Relaxed surfaces of Ca6Pt5 (C2/m)

Miller indices refer to the conventional cell with roughly a = 14.0 Å, b = 3.9 Å, c = 26.4 Å, beta = 128.9°. A slab's termination, or an adsorbate's site, needn't be the most stable one. Unless it was free, the lattice is the bulk crystal's, which may come from another functional.

A (100) slab (24 Ca and 20 Pt atoms), relaxed in r2SCAN with the first 22 atoms held:
44
Lattice="3.9078 0 0 0 26.2203 0 0 0 23.3535" pbc="T T F"
Pt 1.954 5.503 9.796
Pt 1.954 1.096 9.855
Pt 1.954 9.849 9.859
Pt 1.954 14.186 9.938
Pt 1.954 22.97 9.871
Ca 0 12.006 10.41
Ca 0 3.272 10.525
Ca 0 7.631 10.496
Ca 0 16.293 10.486
Ca 0 20.953 10.511
Ca 0 25.152 10.537
Ca 1.954 1.148 12.828
Ca 1.954 5.488 12.816
Ca 1.954 9.688 12.843
Ca 1.954 14.347 12.867
Ca 1.954 18.634 12.944
Ca 1.954 23.009 12.857
Pt 0 16.454 13.415
Pt 0 3.324 13.499
Pt 0 7.671 13.482
Pt 0 20.791 13.495
Pt 0 25.138 13.557
Ca 0 1.027 7.541
Ca 0 5.177 7.584
Ca 0 10.096 7.586
Ca 0 14.277 7.582
Ca 0 18.606 7.596
Ca 0 22.963 7.584
Pt 1.954 3.226 8.194
Pt 1.954 12.093 8.153
Pt 1.954 25.115 8.217
Pt 1.954 16.453 8.303
Pt 1.954 20.681 8.31
Pt 0 9.959 15.043
Pt 0 5.525 15.136
Pt 0 14.187 15.051
Pt 0 1.194 15.159
Pt 0 18.547 15.201
Ca 1.954 3.393 15.813
Ca 1.954 7.678 15.769
Ca 1.954 12.035 15.758
Ca 1.954 16.363 15.771
Ca 1.954 20.545 15.767
Ca 1.954 25.464 15.769

A (001) slab (12 Ca and 10 Pt atoms), relaxed in r2SCAN with the first 11 atoms held:
22
Lattice="3.9078 0 0 -1.9539 6.9061 0 0 0 33.1325" pbc="T T F"
Ca 0 5.23 12.059
Ca 1.954 1.843 12.286
Pt 0 0.04 13.59
Ca 0 2.229 15.624
Ca 0 6.016 15.702
Pt 1.954 4.116 16.889
Pt 1.954 1.429 17.583
Ca 1.954 6.427 18.834
Ca 0 3.248 19.07
Pt 1.954 1.34 20.313
Pt 0 5.566 20.933
Pt 0 2.983 7.716
Ca 1.954 1.173 8.774
Ca 1.954 4.583 9.048
Pt 0 2.871 10.42
Pt 0 0.079 10.745
Ca 1.954 3.685 22.124
Ca 0 0.474 22.359
Pt 0 5.492 23.704
Pt 0 2.812 24.369
Ca 1.954 0.979 25.324
Ca 1.954 4.604 25.58

A (201) slab (36 Ca and 30 Pt atoms), relaxed in r2SCAN with the first 32 atoms held:
66
Lattice="3.9078 0 0 -1.9539 31.0965 0 0 0 30.124" pbc="T T F"
Ca 1.954 10.197 11.984
Ca 1.954 26.16 12.239
Ca 1.954 6.055 12.675
Pt 0 19.395 12.829
Pt 0 8.319 12.959
Ca 1.954 21.565 13.01
Ca 1.954 1.78 13.428
Pt 0 15.108 13.491
Pt 0 4.039 13.716
Ca 1.954 17.327 13.666
Pt 0 10.815 14.171
Ca 0 28.587 14.2
Ca 1.954 13.031 14.497
Pt 1.954 30.803 14.526
Pt 0 6.482 14.981
Ca 0 24.291 15.031
Pt 1.954 26.51 15.206
Ca 1.954 8.741 15.27
Pt 0 2.202 15.738
Ca 0 20.053 15.687
Pt 1.954 22.223 15.868
Ca 1.954 4.466 16.022
Ca 0 15.458 16.458
Ca 1.954 0.324 16.713
Ca 0 11.316 17.149
Pt 1.954 24.656 17.303
Pt 1.954 13.58 17.433
Ca 0 26.825 17.484
Ca 0 7.041 17.902
Pt 1.954 20.369 17.965
Ca 0 22.588 18.14
Pt 1.954 9.3 18.191
Ca 0 4.647 7.494
Ca 0 0.647 8.229
Pt 1.954 2.932 8.523
Ca 1.954 27.581 8.99
Pt 0 29.803 9.258
Pt 1.954 5.46 9.594
Ca 1.954 23.331 9.76
Ca 0 7.456 10.076
Pt 0 25.495 10.096
Pt 1.954 1.144 10.513
Ca 1.954 19.078 10.494
Ca 0 3.392 10.815
Pt 0 21.341 10.829
Ca 1.954 14.956 11.204
Pt 0 28 11.262
Pt 0 17.024 11.43
Ca 1.954 30.254 11.559
Pt 1.954 16.115 18.58
Ca 0 2.784 18.678
Ca 0 18.304 18.944
Pt 1.954 5 19.024
Pt 1.954 11.752 19.43
Ca 1.954 29.641 19.445
Pt 1.954 0.783 19.669
Ca 0 13.988 19.683
Pt 1.954 7.506 20.204
Ca 1.954 25.493 20.242
Pt 0 27.659 20.231
Ca 0 9.775 20.466
Ca 0 5.69 21.147
Pt 0 30.006 21.709
Ca 0 0.947 21.956
Pt 0 25.954 22.306
Ca 1.954 28.026 22.682

A (20-1) slab (24 Ca and 20 Pt atoms), relaxed in r2SCAN with the first 21 atoms held:
44
Lattice="3.9078 0 0 -1.9539 22.4367 0 0 0 28.7285" pbc="T T F"
Pt 0 14.949 11.7
Pt 0 8.204 11.795
Ca 1.954 17.179 11.758
Ca 1.954 5.864 11.976
Ca 1.954 21.45 12.708
Pt 0 19.144 12.803
Pt 0 12.412 12.884
Ca 1.954 10.106 12.978
Ca 0 3.255 13.711
Pt 1.954 0.916 13.892
Ca 1.954 14.377 13.929
Pt 0 16.607 13.986
Ca 0 7.475 14.726
Pt 1.954 5.211 14.877
Ca 1.954 18.525 15.017
Ca 0 11.55 15.745
Pt 1.954 9.438 15.889
Pt 1.954 2.721 15.999
Ca 0 0.61 16.143
Ca 0 16.071 16.87
Pt 1.954 6.948 17.011
Ca 1.954 0.361 7.59
Pt 1.954 20.627 7.774
Ca 1.954 4.45 8.534
Pt 0 2.254 8.721
Ca 1.954 8.436 9.565
Pt 0 6.401 9.692
Ca 0 20.116 9.841
Pt 1.954 22.238 9.905
Ca 1.954 13.147 10.712
Pt 0 3.953 10.838
Ca 1.954 1.704 11.016
Ca 0 4.775 17.088
Pt 1.954 17.904 17.943
Ca 0 20.123 17.934
Pt 1.954 11.26 17.964
Ca 0 8.896 18.118
Ca 1.954 1.725 18.815
Pt 1.954 15.324 18.96
Pt 1.954 22.114 19.094
Ca 0 13.094 19.152
Pt 1.954 19.526 20.12
Ca 0 17.232 20.194
Ca 0 21.235 21.213
